Relaxed structures from a DFT study of interstitial H near the interface of amorphous Al2O3 on amorphous InGaZnO4

They can include metastable forms and reference structures, such as a clean host or a free molecule. Learned potentials proposed many of the starting structures, and made any amorphous part.

A periodic cell (Al52Ga20HIn20O158Zn20, charge +1), relaxed in r2SCAN:
271
Lattice="11 0 0 0 11 0 0 0 25.6374" pbc="T T T"
O 7.588 9.46 0.245
O 0.287 9.902 0.247
Ga 8.26 3.667 0.357
In 2.55 3.912 0.496
Zn 6.918 0.231 0.611
Zn 3.542 0.533 0.658
O 5.729 7.156 0.67
In 3.587 7.459 1.046
O 8.995 5.228 1.105
Ga 5.703 5.272 1.084
In 10.956 6.111 1.142
O 1.401 7.691 1.118
In 9.431 9.053 1.053
O 5.936 3.166 1.223
O 3.85 5.335 1.312
O 3.083 2.177 1.63
O 3.384 9.787 1.55
O 8.986 2.575 1.717
Zn 10.895 2.874 1.656
O 0.392 0.964 1.751
Zn 1.509 9.609 1.814
O 0.914 4.424 2.16
O 5.936 0.247 2.352
O 9.661 7.474 2.507
Ga 5.888 2.058 2.634
O 8.889 10.455 2.598
O 6.421 5.488 2.876
Zn 8.485 5.717 2.958
O 4.322 7.63 3.048
Ga 10.445 0.263 3.134
Ga 2.842 1.992 3.421
In 4.298 9.804 3.438
O 0.477 9.684 3.483
Zn 8.83 2.745 3.634
O 1.075 6.667 3.675
O 4.61 2.647 3.863
Ga 1.354 4.822 3.94
Ga 10.775 7.938 3.914
Zn 5 4.647 3.98
O 2.965 0.321 4.124
O 7.134 1.931 4.086
In 7.418 10.772 4.111
Zn 2.898 7.062 4.221
O 9.347 4.457 4.284
In 6.058 7.23 4.276
O 1.615 2.958 4.352
O 6.06 9.28 4.382
O 3.216 5.137 4.542
O 10.125 1.37 4.567
O 7.953 6.859 5.03
Zn 1.667 10.158 5.027
O 2.989 8.778 5.058
Ga 5.633 2.392 5.504
Zn 0.076 2.99 5.649
O 6.188 4.159 5.558
O 10.619 8.165 5.697
O 5.933 0.558 5.926
O 0.848 4.921 5.86
O 8.471 10.249 5.878
In 8.3 4.954 5.994
O 5.056 6.779 6.105
H 5.038 0.166 6.167
In 2.764 4.086 6.399
O 4.057 2.352 6.566
In 8.714 8.203 6.646
In 9.879 0.569 6.673
Zn 0.311 6.571 6.694
O 0.865 10.732 6.711
In 3.871 8.259 6.893
O 9.647 2.683 7.012
Zn 2.629 0.961 7.101
O 1.429 2.565 7.177
O 3.976 10.393 7.168
Zn 5.654 5.418 7.407
O 9.464 6.255 7.364
O 1.78 7.667 7.568
O 7.425 4.503 7.843
O 7.05 8.715 7.827
In 6.736 10.769 7.762
Ga 0.845 9.275 7.89
O 3.999 4.515 8.028
O 8.59 0.495 8.389
O 6.115 1.887 8.516
Ga 4.428 2.719 8.507
O 10.14 8.916 8.471
In 8.101 2.647 8.583
In 0.274 3.108 8.838
Zn 8.568 5.594 9.027
O 4.215 8.366 8.998
O 3.361 1.179 9.076
Ga 3.925 10.261 9.071
O 5.912 6.126 9.297
O 1.979 9.765 9.319
O 0.017 1.12 9.444
Zn 2.273 7.636 9.579
O 9.492 3.898 9.666
In 6.288 8.151 9.694
O 5.735 10.437 9.716
O 1.729 3.947 10.023
Zn 1.703 0.512 10.089
Ga 9.999 7.962 10.08
O 8.33 7.113 10.231
O 4.575 3.399 10.36
Ga 4.698 5.283 10.362
O 0.501 6.974 10.385
In 9.455 0.25 10.457
Zn 6.038 1.331 10.502
O 7.962 1.745 10.645
O 3.213 6.428 10.754
Ga 2.906 3.03 11.189
O 9.77 9.39 11.285
In 1.23 5.375 11.617
O 2.204 1.416 11.671
In 9.169 3.055 11.737
O 3.381 9.363 11.827
O 5.433 5.945 12.033
Zn 7.509 6.373 11.97
Ga 4.22 7.521 11.983
O 5.894 8.508 11.951
O 5.223 1.224 12.221
O 10.996 3.69 12.279
Zn 4.964 10.346 12.408
O 10.108 1.039 12.478
O 2.861 4.247 12.537
O 8.118 4.662 12.451
Ga 0.915 1.268 12.956
Ga 9.801 8.944 13.09
O 8.292 7.802 13.224
Ga 2.27 9.119 13.302
O 0.534 8.282 13.416
Zn 4.369 4.905 13.451
O 3.241 7.356 13.504
O 0.591 5.632 13.645
Ga 5.96 2.03 13.665
O 7.828 2.207 13.729
Ga 6.68 8.473 13.785
O 1.492 10.762 13.858
O 5.888 3.83 14.002
Al 0.065 4.017 14.087
Al 7.735 4.108 14.08
O 6.234 10.224 14.064
O 0.842 2.425 14.335
O 9.505 10.001 14.559
Al 0.636 7.001 14.66
In 9.312 1.111 14.784
O 9.418 3.83 14.846
O 7.446 5.621 15.051
O 3.093 9.258 15.081
O 5.718 7.641 15.223
O 4.122 5.715 15.34
Al 3.632 7.533 15.32
O 5.33 1.478 15.36
O 10.188 7.275 15.609
Al 1.919 10.465 15.605
O 1.968 6.795 15.749
Al 6.175 10.955 15.677
O 3.057 3.406 15.785
Al 5.815 5.738 15.849
O 0.667 4.269 16.016
Al 9.814 9.023 16.045
Al 1.389 2.521 16.066
Al 2.448 5.061 16.066
Al 8.626 6.528 16.064
O 7.826 0.33 16.213
O 2.239 1.009 16.289
O 8.168 8.297 16.334
Al 4.589 2.784 16.392
O 0.456 9.698 16.355
O 10.505 1.887 16.483
Al 9.792 3.589 16.671
O 5.731 4.134 16.774
O 5.516 9.778 16.799
Al 6.507 8.257 16.941
O 8.058 2.826 17.233
O 8.918 5.166 17.193
O 3.952 7.681 17.286
O 6.652 6.43 17.37
Al 7.267 4.339 17.627
O 2.721 10.185 17.7
Al 7.89 1.167 17.774
O 2.509 5.214 17.84
O 4.287 1.957 17.91
Al 4.175 9.327 17.851
O 1.527 2.597 18.04
Al 2.628 1.068 18.132
Al 0.979 9.603 18.068
Al 2.721 6.883 18.323
O 10.313 3.532 18.489
O 1.367 7.966 18.55
O 10.179 9.113 18.547
O 6.474 0.553 18.641
Al 10.873 1.804 18.64
Al 1.154 4.315 18.653
O 6.745 8.528 18.718
O 0.858 0.223 18.824
O 9.309 0.831 18.761
O 0.118 5.763 18.888
Al 9.453 5.067 19.211
Al 7.201 6.811 19.155
O 7.462 4.761 19.332
O 8.94 6.855 19.326
Al 10.694 7.458 19.269
Al 5.108 1.539 19.461
O 4.544 9.36 19.634
Al 9.468 10.313 19.653
Al 6.373 9.992 19.794
O 3.331 0.914 19.878
O 3.449 6.744 19.936
O 1.876 4.247 20.349
O 0.44 1.93 20.441
O 5.945 6.405 20.353
O 5.982 2.82 20.451
O 7.983 10.192 20.515
Al 0.964 0.21 20.712
Al 4.834 7.777 20.734
Al 6.152 4.639 20.792
O 5.556 0.372 20.876
O 9.767 4.721 20.937
O 2.067 9.773 20.851
Al 3.751 10.5 20.936
O 0.106 7.489 21
Al 2.949 5.482 21.061
O 10.438 10.373 21.081
Al 1.293 3.001 21.482
O 6.187 8.793 21.465
O 4.377 4.585 21.648
Al 6.593 1.671 21.813
Al 0.053 5.789 21.806
Al 1.665 8.178 21.769
O 3.608 8.227 22.01
Al 7.587 9.617 22.137
O 8.267 2.338 22.237
O 1.817 6.278 22.158
O 7.19 4.855 22.307
Al 8.878 4.193 22.389
O 0.991 0.484 22.528
O 2.691 2.466 22.508
O 0.411 3.96 22.641
O 3.86 10.931 22.758
Al 4.144 3.377 22.929
Al 10.606 10.241 22.868
O 6.983 0.103 23.01
O 9.054 9.07 22.992
O 5.615 2.406 23.131
O 9.789 5.931 23.093
Al 2.462 0.859 23.303
O 0.769 8.864 23.274
O 5.031 6.426 23.636
Al 4.155 7.898 23.63
Al 6.582 5.737 23.728
Al 5.345 10.815 23.73
Al 9.278 7.454 23.759
Al 8.71 1.717 23.853
O 9.996 0.518 24.19
O 9.293 3.528 24.216
O 7.589 7.14 24.214
Al 0.075 3.929 24.336
O 5.371 9.112 24.259
O 4.061 3.452 24.706
O 2.835 8.036 24.757
O 2.132 0.548 24.964
Al 5.717 2.639 25.027
Al 1.051 8.381 25.002
O 6.67 4.565 25.11
O 5.197 0.799 25.223
O 7.512 1.927 25.174
O 1.005 5.136 25.199
O 10.274 7.647 25.224
Al 6.567 8.203 25.212
O 0.535 2.575 25.375
Al 0.43 0.739 25.511

A periodic cell (Al52Ga20HIn20O158Zn20, charge +1), relaxed in r2SCAN:
271
Lattice="11 0 0 0 11 0 0 0 25.6374" pbc="T T T"
O 7.582 9.457 0.246
O 0.274 9.894 0.245
Ga 8.268 3.681 0.35
In 2.552 3.905 0.497
Zn 6.903 0.223 0.629
Zn 3.54 0.526 0.662
O 5.737 7.138 0.676
In 3.588 7.461 1.028
O 8.993 5.23 1.139
Ga 5.692 5.253 1.105
In 10.956 6.106 1.149
O 1.397 7.689 1.11
In 9.417 9.052 1.071
O 5.898 3.159 1.222
O 3.837 5.342 1.298
O 3.382 9.771 1.535
O 3.076 2.168 1.641
Zn 10.912 2.857 1.645
O 0.387 0.945 1.748
O 9.009 2.567 1.672
Zn 1.508 9.612 1.808
O 0.928 4.402 2.154
O 5.881 0.233 2.346
O 9.665 7.472 2.519
Ga 5.857 2.047 2.631
O 8.858 10.449 2.624
O 6.417 5.448 2.898
Zn 8.505 5.716 3.005
O 4.339 7.638 3.026
Ga 10.427 0.246 3.128
Ga 2.843 1.971 3.433
In 4.338 9.808 3.411
O 0.476 9.676 3.481
Zn 8.826 2.737 3.578
O 1.086 6.654 3.636
O 4.604 2.604 3.902
Ga 1.389 4.813 3.917
Ga 10.797 7.929 3.909
O 7.147 1.937 4.009
O 2.96 0.282 4.094
Zn 5.045 4.588 4.055
Zn 2.91 7.05 4.159
In 6.076 7.206 4.245
In 7.392 10.803 4.189
O 9.392 4.405 4.306
O 1.641 2.953 4.389
O 6.091 9.243 4.361
O 3.242 5.131 4.525
O 10.137 1.373 4.552
O 7.971 6.776 5.007
Zn 1.684 10.134 5.013
O 2.99 8.735 5.067
Ga 5.619 2.274 5.556
Zn 10.993 3.081 5.602
O 6.191 4.052 5.619
O 10.65 8.146 5.698
O 0.867 4.939 5.825
O 6.026 0.523 5.932
O 8.535 10.21 5.891
In 8.302 4.861 6.013
O 5.095 6.729 6.085
In 2.752 4.048 6.361
H 4.589 10.826 6.521
In 9.892 0.616 6.63
O 3.995 2.291 6.591
In 8.73 8.149 6.613
Zn 0.317 6.549 6.692
O 0.874 10.74 6.701
O 9.534 2.729 6.934
In 3.832 8.13 6.872
Zn 2.485 1.023 7.141
O 3.884 10.38 7.076
O 1.326 2.615 7.184
Zn 5.657 5.378 7.409
O 9.48 6.219 7.355
O 1.77 7.647 7.58
In 6.847 10.751 7.669
O 7.085 8.685 7.801
O 7.416 4.527 7.886
Ga 0.83 9.265 7.864
O 3.978 4.5 7.994
O 8.647 0.519 8.385
O 6.109 1.905 8.537
Ga 4.424 2.718 8.503
O 10.144 8.904 8.474
In 8.087 2.654 8.583
In 0.276 3.138 8.895
O 4.218 8.395 8.925
O 3.359 1.143 9.05
Zn 8.588 5.604 9.029
Ga 3.951 10.272 9.044
O 5.87 6.15 9.289
O 2 9.771 9.271
O 0.057 1.14 9.477
Zn 2.258 7.662 9.591
O 5.767 10.426 9.625
O 9.487 3.896 9.675
In 6.297 8.161 9.66
O 1.739 3.983 10.045
Zn 1.729 0.485 10.119
Ga 9.995 7.969 10.086
O 8.326 7.117 10.23
O 4.548 3.417 10.354
Ga 4.688 5.295 10.37
O 0.499 6.989 10.402
In 9.478 0.257 10.45
Zn 6.061 1.292 10.476
O 7.976 1.732 10.646
O 3.217 6.462 10.751
Ga 2.901 3.055 11.211
O 9.776 9.398 11.29
In 1.225 5.399 11.636
O 2.217 1.43 11.679
In 9.162 3.047 11.752
O 3.371 9.379 11.818
O 5.891 8.527 11.937
O 5.433 5.955 12.036
Zn 7.508 6.377 11.967
Ga 4.228 7.535 11.982
O 5.242 1.219 12.197
O 10.992 3.699 12.278
O 8.118 4.666 12.45
Zn 4.95 10.352 12.431
O 10.116 1.04 12.487
O 2.858 4.275 12.553
Ga 0.92 1.274 12.962
Ga 9.8 8.953 13.097
O 8.289 7.81 13.218
Ga 2.267 9.122 13.304
O 0.532 8.287 13.422
Zn 4.377 4.918 13.459
O 3.246 7.368 13.5
Ga 5.965 2.03 13.649
O 7.832 2.21 13.719
O 0.572 5.644 13.653
Ga 6.679 8.479 13.782
O 1.497 10.767 13.858
O 5.89 3.829 13.992
Al 0.061 4.022 14.09
Al 7.734 4.115 14.08
O 6.226 10.229 14.064
O 0.853 2.439 14.332
O 9.503 10.002 14.569
Al 0.627 7.01 14.671
In 9.311 1.111 14.785
O 9.415 3.831 14.846
O 7.444 5.628 15.048
O 3.098 9.265 15.078
O 5.716 7.648 15.22
O 5.326 1.483 15.345
O 4.124 5.722 15.341
Al 3.635 7.54 15.32
O 10.184 7.28 15.625
Al 1.925 10.47 15.609
O 1.97 6.8 15.745
Al 6.17 10.961 15.677
O 3.057 3.413 15.784
Al 5.816 5.744 15.852
O 0.665 4.274 16.016
Al 1.39 2.527 16.066
Al 2.447 5.066 16.066
Al 8.618 6.533 16.072
Al 9.812 9.029 16.064
O 7.82 0.334 16.21
O 2.243 1.016 16.285
O 8.162 8.304 16.332
Al 4.589 2.787 16.386
O 0.461 9.701 16.351
O 10.506 1.889 16.475
Al 9.79 3.589 16.67
O 5.733 4.137 16.768
O 5.511 9.783 16.797
Al 6.503 8.264 16.942
O 8.056 2.824 17.232
O 8.912 5.164 17.191
O 3.951 7.685 17.285
O 6.652 6.436 17.367
Al 7.265 4.335 17.628
O 2.721 10.188 17.692
Al 7.888 1.166 17.774
O 2.506 5.218 17.838
O 4.291 1.959 17.904
Al 4.174 9.331 17.852
O 1.526 2.599 18.038
Al 2.63 1.073 18.13
Al 0.98 9.607 18.064
Al 2.72 6.886 18.323
O 10.31 3.531 18.488
O 1.365 7.969 18.545
O 10.172 9.114 18.529
O 6.473 0.552 18.639
Al 10.873 1.804 18.644
Al 1.151 4.317 18.651
O 6.74 8.529 18.718
O 0.858 0.223 18.822
O 9.309 0.828 18.756
O 0.114 5.763 18.88
Al 9.449 5.067 19.21
Al 7.198 6.812 19.155
O 7.459 4.764 19.331
O 8.938 6.857 19.32
Al 10.692 7.457 19.263
Al 5.109 1.54 19.459
O 4.539 9.361 19.632
Al 9.465 10.31 19.649
Al 6.369 9.992 19.796
O 3.332 0.916 19.872
O 3.446 6.743 19.934
O 1.871 4.247 20.347
O 0.438 1.928 20.44
O 5.984 2.82 20.449
O 5.941 6.405 20.352
O 7.982 10.19 20.513
Al 0.961 0.207 20.712
Al 4.83 7.777 20.734
Al 6.147 4.639 20.797
O 2.067 9.773 20.849
O 5.554 0.373 20.873
O 9.763 4.722 20.934
Al 3.75 10.503 20.935
O 0.106 7.488 20.992
Al 2.944 5.481 21.06
O 10.437 10.366 21.075
Al 1.289 3.001 21.482
O 6.183 8.794 21.46
O 4.371 4.581 21.644
Al 6.59 1.67 21.816
Al 0.047 5.791 21.806
Al 1.661 8.178 21.77
O 3.605 8.223 22.007
Al 7.583 9.616 22.136
O 8.264 2.338 22.243
O 1.811 6.277 22.156
O 7.186 4.854 22.31
Al 8.876 4.194 22.391
O 0.987 0.48 22.527
O 2.686 2.462 22.506
O 0.404 3.959 22.639
O 3.858 10.928 22.756
Al 4.139 3.374 22.928
Al 10.599 10.238 22.866
O 6.975 0.099 23.007
O 9.049 9.067 22.989
O 5.611 2.408 23.129
O 9.781 5.934 23.088
Al 2.458 0.854 23.305
O 0.759 8.859 23.272
O 5.025 6.417 23.634
Al 4.151 7.889 23.627
Al 6.578 5.731 23.737
Al 5.34 10.806 23.733
Al 9.271 7.453 23.763
Al 8.702 1.714 23.861
O 9.99 0.515 24.186
O 9.293 3.529 24.22
O 7.584 7.137 24.213
Al 0.078 3.918 24.336
O 5.366 9.102 24.262
O 4.055 3.447 24.703
O 2.824 8.029 24.744
O 2.129 0.531 24.964
Al 5.712 2.631 25.029
Al 1.04 8.375 25.002
O 6.674 4.561 25.119
O 5.189 0.793 25.22
O 7.501 1.923 25.175
O 0.997 5.128 25.202
O 10.263 7.643 25.229
Al 6.564 8.195 25.219
O 0.545 2.561 25.364
Al 0.425 0.726 25.507

A periodic cell (Al52Ga20HIn20O158Zn20, net moment 1 μB), relaxed in r2SCAN:
271
Lattice="11 0 0 0 11 0 0 0 25.6374" pbc="T T T"
O 7.58 9.462 0.231
O 0.292 9.909 0.229
Ga 8.314 3.74 0.306
In 2.575 3.947 0.49
Zn 6.956 0.233 0.681
Zn 3.532 0.545 0.663
O 5.723 7.168 0.668
In 9.428 9.075 1.045
Ga 5.696 5.275 1.07
O 8.976 5.322 1.079
In 3.595 7.509 1.068
O 1.407 7.71 1.12
O 5.832 3.175 1.18
In 10.959 6.136 1.154
O 3.845 5.382 1.32
O 3.075 2.197 1.634
O 9.092 2.654 1.603
Zn 10.997 2.886 1.633
O 3.355 9.803 1.564
O 0.426 0.964 1.731
Zn 1.474 9.625 1.834
O 0.938 4.47 2.168
O 5.875 0.214 2.435
O 9.656 7.527 2.528
O 8.824 10.593 2.454
Ga 5.813 2.077 2.59
O 6.398 5.483 2.857
Zn 8.468 5.802 2.943
Ga 10.405 0.296 3.089
O 4.364 7.745 3.089
Ga 2.813 2.015 3.428
Zn 8.884 2.893 3.505
O 0.418 9.714 3.492
In 4.249 9.893 3.467
O 1.092 6.731 3.691
O 7.182 2.115 3.832
O 4.585 2.624 3.888
Zn 4.973 4.604 3.955
Ga 1.342 4.88 3.961
Ga 10.747 7.965 3.967
O 2.88 0.343 4.133
In 7.478 10.998 4.121
O 9.371 4.568 4.255
Zn 2.91 7.122 4.273
In 6.004 7.154 4.309
O 1.616 3.007 4.356
O 10.087 1.453 4.482
O 3.217 5.185 4.543
O 6.067 9.344 4.55
O 7.912 6.888 5.016
O 3.008 8.84 5.126
Zn 1.603 10.157 5.054
Ga 5.664 2.392 5.535
O 6.147 4.198 5.541
H 5.978 9.479 5.506
O 8.75 10.085 5.515
Zn 0.1 2.975 5.661
O 10.651 8.124 5.763
O 6.423 0.773 5.876
O 0.848 4.928 5.878
In 8.292 4.967 5.979
O 5.027 6.835 6.155
In 2.769 4.062 6.389
In 9.787 0.562 6.533
O 4.089 2.327 6.598
In 8.673 8.242 6.626
Zn 0.279 6.538 6.748
O 0.837 10.748 6.739
O 9.662 2.672 6.996
In 3.804 8.26 7.005
Zn 2.692 0.925 7.119
O 1.451 2.545 7.179
O 4.113 10.377 7.335
Zn 5.633 5.389 7.39
O 9.404 6.301 7.395
O 1.719 7.685 7.635
O 6.962 8.835 7.742
In 6.327 10.882 7.749
O 7.407 4.462 7.809
Ga 0.782 9.302 7.922
O 3.967 4.52 8.04
O 8.402 0.447 8.163
In 8.069 2.592 8.533
O 6.042 1.916 8.629
Ga 4.357 2.727 8.564
O 10.07 9.037 8.601
In 0.23 3.081 8.812
Zn 8.528 5.539 9.037
O 3.286 1.178 9.12
O 4.161 8.333 9.106
O 5.895 6.123 9.271
Ga 3.836 10.227 9.252
O 1.91 9.768 9.375
O 10.9 1.121 9.488
Zn 2.211 7.619 9.633
In 6.29 8.159 9.646
O 9.431 3.839 9.658
O 5.658 10.428 9.848
O 1.69 3.898 10.025
In 9.307 10.968 10.046
Zn 1.591 0.541 10.106
Ga 9.962 7.917 10.138
O 8.287 7.093 10.225
Ga 4.67 5.289 10.342
O 4.525 3.415 10.392
O 0.457 6.926 10.394
Zn 6.059 1.338 10.571
O 8.015 1.565 10.593
O 3.174 6.4 10.782
Ga 2.868 3.001 11.214
O 9.758 9.382 11.307
In 1.198 5.327 11.613
O 2.154 1.392 11.695
In 9.177 2.877 11.734
O 3.383 9.365 11.816
O 5.424 5.927 12.016
Zn 7.51 6.295 11.969
Ga 4.22 7.514 11.969
O 5.894 8.484 11.965
O 5.184 1.237 12.256
O 10.955 3.675 12.27
O 8.112 4.557 12.405
Zn 5.016 10.331 12.361
O 2.829 4.224 12.558
O 10.095 1.06 12.733
Ga 0.916 1.262 13.033
Ga 9.798 8.943 13.108
O 8.303 7.755 13.22
Ga 2.291 9.124 13.313
Zn 4.349 4.901 13.431
O 0.549 8.28 13.416
O 3.26 7.363 13.507
Ga 5.918 2.044 13.696
O 0.591 5.613 13.655
O 7.774 2.189 13.759
Ga 6.69 8.444 13.767
O 1.522 10.752 13.902
O 5.868 3.85 14.03
Al 0.063 3.994 14.062
Al 7.746 4.067 14.059
O 6.254 10.2 14.06
O 0.973 2.499 14.344
O 9.494 9.942 14.603
Al 0.654 6.992 14.651
In 9.303 1.073 14.774
O 9.436 3.799 14.843
O 7.473 5.585 15.043
O 3.123 9.246 15.102
O 5.74 7.612 15.224
O 4.128 5.704 15.344
Al 3.652 7.519 15.321
O 5.318 1.454 15.384
O 10.215 7.245 15.619
Al 1.949 10.448 15.636
Al 6.186 10.932 15.665
O 3.074 3.405 15.832
Al 5.83 5.692 15.823
O 1.982 6.788 15.75
Al 8.652 6.497 16.049
Al 1.412 2.521 16.084
O 0.669 4.267 16.089
Al 2.456 5.057 16.08
Al 9.836 8.984 16.073
O 7.827 0.315 16.218
O 2.255 0.999 16.313
Al 4.597 2.766 16.417
O 8.191 8.249 16.363
O 0.48 9.67 16.371
O 10.534 1.871 16.481
Al 9.823 3.575 16.664
O 5.744 4.106 16.781
O 5.538 9.755 16.796
Al 6.516 8.22 16.931
O 8.074 2.811 17.239
O 8.932 5.148 17.196
O 3.968 7.67 17.294
O 6.651 6.392 17.37
Al 7.282 4.326 17.621
O 2.739 10.17 17.715
Al 7.898 1.154 17.772
Al 4.198 9.315 17.849
O 4.298 1.942 17.936
O 2.527 5.214 17.854
Al 2.639 1.056 18.148
O 1.543 2.581 18.063
Al 0.996 9.587 18.081
Al 2.739 6.879 18.329
O 10.32 3.515 18.498
O 10.187 9.095 18.548
O 6.487 0.536 18.65
Al 10.884 1.79 18.631
Al 1.157 4.308 18.632
O 1.379 7.951 18.567
O 6.747 8.503 18.715
O 0.868 0.207 18.831
O 9.319 0.814 18.758
O 0.122 5.751 18.89
Al 7.207 6.788 19.146
Al 9.461 5.048 19.209
O 7.47 4.739 19.333
O 8.944 6.836 19.334
Al 10.697 7.441 19.272
Al 5.12 1.517 19.475
O 4.558 9.347 19.637
Al 9.48 10.3 19.652
Al 6.386 9.972 19.79
O 3.338 0.894 19.898
O 3.466 6.74 19.943
O 1.882 4.243 20.34
O 0.444 1.917 20.445
O 5.957 6.388 20.353
O 5.991 2.801 20.462
O 7.995 10.174 20.515
Al 0.975 0.201 20.714
Al 4.85 7.764 20.736
Al 6.162 4.623 20.785
O 5.571 0.351 20.884
O 9.773 4.706 20.94
O 2.072 9.759 20.852
Al 3.762 10.474 20.948
O 0.109 7.477 21.003
Al 2.957 5.472 21.053
O 10.447 10.364 21.081
Al 1.304 2.998 21.469
O 6.204 8.774 21.466
O 4.385 4.573 21.639
Al 6.599 1.652 21.82
Al 0.062 5.779 21.806
Al 1.67 8.17 21.768
O 3.622 8.234 22.007
Al 7.595 9.608 22.139
O 8.267 2.33 22.248
O 1.831 6.277 22.152
O 7.194 4.844 22.306
Al 8.879 4.183 22.385
O 1.001 0.471 22.53
O 2.7 2.455 22.494
O 0.441 3.971 22.632
O 3.875 10.925 22.767
Al 4.15 3.366 22.918
Al 10.614 10.235 22.868
O 6.993 0.093 23.016
O 9.064 9.067 22.993
O 5.611 2.382 23.136
O 9.796 5.929 23.091
Al 2.474 0.853 23.297
O 0.776 8.856 23.27
O 5.035 6.423 23.626
Al 4.158 7.896 23.63
Al 6.588 5.74 23.717
Al 9.288 7.451 23.761
Al 5.356 10.814 23.751
Al 8.705 1.708 23.868
O 10.001 0.521 24.185
O 9.315 3.532 24.199
O 7.592 7.144 24.201
Al 0.102 3.935 24.324
O 5.373 9.107 24.255
O 4.064 3.465 24.688
O 2.842 8.041 24.758
O 2.148 0.536 24.956
Al 5.717 2.626 25.028
Al 1.06 8.39 25.003
O 6.692 4.58 25.106
O 7.51 1.935 25.184
O 1.004 5.148 25.202
O 10.282 7.657 25.222
Al 6.569 8.202 25.206
O 5.21 0.785 25.253
O 0.582 2.575 25.337
Al 0.444 0.742 25.495
